Relaxed structures from a DFT study of the reaction Co(iPr-dad)2* → Co(CH3CH(CH3)NCHCNCH(CH3)CH3)(iPr-dad)* + H* on Co/Si-terminated CoSi(100) precovered with 20.5 Co per nm²

They can include metastable forms and reference structures, such as a clean host or a free molecule. Learned potentials proposed many of the starting structures, and made any amorphous part.

A slab (Co96Si64, net moment 55 μB), relaxed in rev-vdW-DF2 with the first 64 atoms held:
160
Lattice="12.4992 0 0 0 12.4992 0 0 0 22.5" pbc="T T F"
Co 0 2.219 6
Co 6.25 2.219 6
Co 3.125 5.344 6
Co 9.374 5.344 6
Co 0 8.469 6
Co 6.25 8.469 6
Co 3.125 11.594 6
Co 9.374 11.594 6
Si 0.983 0 6.055
Si 7.232 0 6.055
Si 4.107 3.125 6.055
Si 10.357 3.125 6.055
Si 0.983 6.25 6.055
Si 7.232 6.25 6.055
Si 4.107 9.374 6.055
Si 10.357 9.374 6.055
Si 4.687 0.58 6.874
Si 10.937 0.58 6.874
Co 2.468 1.562 6.929
Co 8.718 1.562 6.929
Si 1.562 3.704 6.874
Si 7.812 3.704 6.874
Co 5.593 4.687 6.929
Co 11.842 4.687 6.929
Si 4.687 6.829 6.874
Si 10.937 6.829 6.874
Co 2.468 7.812 6.929
Co 8.718 7.812 6.929
Si 1.562 9.954 6.874
Si 7.812 9.954 6.874
Co 5.593 10.937 6.929
Co 11.842 10.937 6.929
Co 4.687 2.468 8.21
Co 10.937 2.468 8.21
Co 1.562 5.593 8.21
Co 7.812 5.593 8.21
Co 4.687 8.718 8.21
Co 10.937 8.718 8.21
Co 1.562 11.842 8.21
Co 7.812 11.842 8.21
Si 0.58 1.562 8.264
Si 6.829 1.562 8.264
Si 3.704 4.687 8.264
Si 9.954 4.687 8.264
Si 0.58 7.812 8.264
Si 6.829 7.812 8.264
Si 3.704 10.937 8.264
Si 9.954 10.937 8.264
Co 5.344 0 9.139
Co 11.594 0 9.139
Si 3.125 0.983 9.084
Si 9.374 0.983 9.084
Co 2.219 3.125 9.139
Co 8.469 3.125 9.139
Si 0 4.107 9.084
Si 6.25 4.107 9.084
Co 5.344 6.25 9.139
Co 11.594 6.25 9.139
Si 3.125 7.232 9.084
Si 9.374 7.232 9.084
Co 2.219 9.374 9.139
Co 8.469 9.374 9.139
Si 0 10.357 9.084
Si 6.25 10.357 9.084
Co 0.004 2.216 10.424
Co 6.254 2.216 10.424
Co 3.129 5.341 10.424
Co 9.379 5.34 10.425
Co 0.005 8.466 10.424
Co 6.253 8.466 10.424
Co 3.129 11.59 10.424
Co 9.379 11.591 10.424
Si 0.989 0.001 10.474
Si 7.239 -0.001 10.474
Si 4.115 3.124 10.474
Si 10.364 3.124 10.474
Si 0.989 6.249 10.473
Si 7.24 6.249 10.474
Si 4.114 9.374 10.474
Si 10.364 9.374 10.474
Si 4.677 0.573 11.296
Si 10.928 0.574 11.296
Co 2.479 1.558 11.347
Co 8.729 1.557 11.346
Si 1.552 3.699 11.296
Si 7.802 3.699 11.296
Co 5.604 4.682 11.346
Co 11.853 4.682 11.346
Si 4.678 6.823 11.296
Si 10.927 6.823 11.296
Co 2.478 7.807 11.347
Co 8.728 7.807 11.346
Si 1.553 9.948 11.296
Si 7.802 9.947 11.295
Co 5.603 10.931 11.346
Co 11.853 10.932 11.347
Co 4.709 2.464 12.607
Co 10.959 2.465 12.607
Co 1.584 5.59 12.607
Co 7.834 5.59 12.607
Co 4.709 8.714 12.607
Co 10.959 8.714 12.606
Co 1.584 11.839 12.607
Co 7.834 11.838 12.608
Si 0.606 1.513 12.709
Si 6.855 1.513 12.709
Si 3.73 4.638 12.709
Si 9.98 4.638 12.71
Si 0.604 7.764 12.709
Si 6.854 7.763 12.71
Si 3.729 10.888 12.708
Si 9.979 10.888 12.709
Co 5.288 0.005 13.503
Co 11.539 0.007 13.504
Co 2.163 3.131 13.504
Co 8.414 3.13 13.503
Co 5.288 6.255 13.503
Co 11.537 6.256 13.504
Co 2.164 9.38 13.505
Co 8.413 9.38 13.504
Si 3.153 1.026 13.566
Si 9.403 1.026 13.566
Si 0.027 4.15 13.563
Si 6.278 4.15 13.564
Si 3.152 7.275 13.564
Si 9.401 7.275 13.563
Si 0.028 10.4 13.565
Si 6.277 10.399 13.565
Co 0.079 2.235 14.815
Co 6.329 2.235 14.814
Co 3.205 5.359 14.816
Co 9.454 5.362 14.817
Co 0.081 8.486 14.816
Co 6.33 8.485 14.816
Co 3.204 11.609 14.815
Co 9.454 11.61 14.815
Co 4.061 3.059 14.991
Co 10.31 3.061 14.992
Co 0.938 6.186 14.989
Co 7.187 6.187 14.99
Co 4.063 9.308 14.991
Co 10.314 9.309 14.989
Co 0.937 12.433 14.992
Co 7.186 12.435 14.99
Co 2.354 1.618 15.634
Co 8.605 1.617 15.634
Co 5.483 4.74 15.632
Co 11.733 4.742 15.632
Co 2.357 7.866 15.634
Co 8.609 7.868 15.633
Co 5.481 10.99 15.633
Co 11.73 10.992 15.634
Co 4.702 0.782 15.706
Co 10.951 0.784 15.707
Co 1.577 3.908 15.707
Co 7.829 3.907 15.706
Co 4.703 7.032 15.707
Co 10.955 7.033 15.708
Co 1.579 10.157 15.709
Co 7.828 10.158 15.707

A slab (Co96Si64, net moment 54.9 μB), relaxed in rev-vdW-DF2 with the first 64 atoms held:
160
Lattice="12.4992 0 0 0 12.4992 0 0 0 22.5" pbc="T T F"
Co 0 2.219 6
Co 6.25 2.219 6
Co 3.125 5.344 6
Co 9.374 5.344 6
Co 0 8.469 6
Co 6.25 8.469 6
Co 3.125 11.594 6
Co 9.374 11.594 6
Si 0.983 0 6.055
Si 7.232 0 6.055
Si 4.107 3.125 6.055
Si 10.357 3.125 6.055
Si 0.983 6.25 6.055
Si 7.232 6.25 6.055
Si 4.107 9.374 6.055
Si 10.357 9.374 6.055
Si 4.687 0.58 6.874
Si 10.937 0.58 6.874
Co 2.468 1.562 6.929
Co 8.718 1.562 6.929
Si 1.562 3.704 6.874
Si 7.812 3.704 6.874
Co 5.593 4.687 6.929
Co 11.842 4.687 6.929
Si 4.687 6.829 6.874
Si 10.937 6.829 6.874
Co 2.468 7.812 6.929
Co 8.718 7.812 6.929
Si 1.562 9.954 6.874
Si 7.812 9.954 6.874
Co 5.593 10.937 6.929
Co 11.842 10.937 6.929
Co 4.687 2.468 8.21
Co 10.937 2.468 8.21
Co 1.562 5.593 8.21
Co 7.812 5.593 8.21
Co 4.687 8.718 8.21
Co 10.937 8.718 8.21
Co 1.562 11.842 8.21
Co 7.812 11.842 8.21
Si 0.58 1.562 8.264
Si 6.829 1.562 8.264
Si 3.704 4.687 8.264
Si 9.954 4.687 8.264
Si 0.58 7.812 8.264
Si 6.829 7.812 8.264
Si 3.704 10.937 8.264
Si 9.954 10.937 8.264
Co 5.344 0 9.139
Co 11.594 0 9.139
Si 3.125 0.983 9.084
Si 9.374 0.983 9.084
Co 2.219 3.125 9.139
Co 8.469 3.125 9.139
Si 0 4.107 9.084
Si 6.25 4.107 9.084
Co 5.344 6.25 9.139
Co 11.594 6.25 9.139
Si 3.125 7.232 9.084
Si 9.374 7.232 9.084
Co 2.219 9.374 9.139
Co 8.469 9.374 9.139
Si 0 10.357 9.084
Si 6.25 10.357 9.084
Co 0.007 2.218 10.421
Co 6.257 2.219 10.422
Co 3.132 5.344 10.421
Co 9.382 5.343 10.421
Co 0.007 8.468 10.421
Co 6.257 8.468 10.421
Co 3.132 11.593 10.421
Co 9.382 11.593 10.421
Si 0.985 0.003 10.487
Si 7.235 0.003 10.487
Si 4.11 3.127 10.486
Si 10.359 3.127 10.486
Si 0.985 6.252 10.486
Si 7.235 6.252 10.487
Si 4.11 9.377 10.486
Si 10.359 9.377 10.487
Si 4.688 0.566 11.296
Si 10.938 0.566 11.296
Co 2.479 1.554 11.345
Co 8.729 1.553 11.345
Si 1.563 3.69 11.296
Si 7.813 3.69 11.296
Co 5.604 4.678 11.345
Co 11.854 4.678 11.345
Si 4.688 6.815 11.296
Si 10.937 6.815 11.296
Co 2.479 7.803 11.345
Co 8.729 7.803 11.345
Si 1.563 9.94 11.296
Si 7.813 9.94 11.296
Co 5.604 10.928 11.345
Co 11.854 10.928 11.345
Co 4.72 2.446 12.614
Co 10.97 2.446 12.614
Co 1.595 5.57 12.613
Co 7.845 5.57 12.613
Co 4.721 8.695 12.614
Co 10.97 8.695 12.614
Co 1.595 11.819 12.614
Co 7.845 11.82 12.614
Si 0.584 1.557 12.747
Si 6.834 1.557 12.746
Si 3.708 4.682 12.746
Si 9.958 4.682 12.745
Si 0.584 7.807 12.746
Si 6.834 7.807 12.746
Si 3.709 10.931 12.746
Si 9.958 10.931 12.746
Co 2.21 3.066 13.513
Co 8.459 3.066 13.512
Co 5.334 6.191 13.513
Co 11.584 6.191 13.513
Co 2.209 9.316 13.513
Co 8.459 9.316 13.513
Co 5.335 12.44 13.513
Co 11.584 12.44 13.513
Si 3.196 0.934 13.559
Si 9.446 0.935 13.559
Si 0.071 4.06 13.559
Si 6.321 4.059 13.559
Si 3.196 7.184 13.559
Si 9.446 7.184 13.559
Si 0.071 10.309 13.558
Si 6.321 10.309 13.559
Co 1.295 0.944 14.87
Co 7.544 0.944 14.87
Co 4.42 4.069 14.87
Co 10.669 4.069 14.869
Co 1.294 7.194 14.87
Co 7.544 7.194 14.87
Co 4.419 10.318 14.87
Co 10.669 10.318 14.87
Co 5.236 1.8 15.026
Co 11.485 1.8 15.026
Co 2.111 4.925 15.026
Co 8.36 4.924 15.025
Co 5.236 8.049 15.026
Co 11.485 8.049 15.026
Co 2.111 11.174 15.026
Co 8.361 11.174 15.026
Co 3.79 0.105 15.634
Co 10.04 0.105 15.634
Co 0.666 3.23 15.633
Co 6.915 3.23 15.634
Co 3.791 6.354 15.634
Co 10.04 6.354 15.634
Co 0.665 9.48 15.634
Co 6.914 9.48 15.634
Co 9.21 2.44 15.749
Co 12.334 5.565 15.75
Co 2.96 8.69 15.749
Co 9.209 8.69 15.75
Co 6.085 11.815 15.749
Co 2.96 2.44 15.75
Co 6.085 5.565 15.75
Co 12.334 11.814 15.75
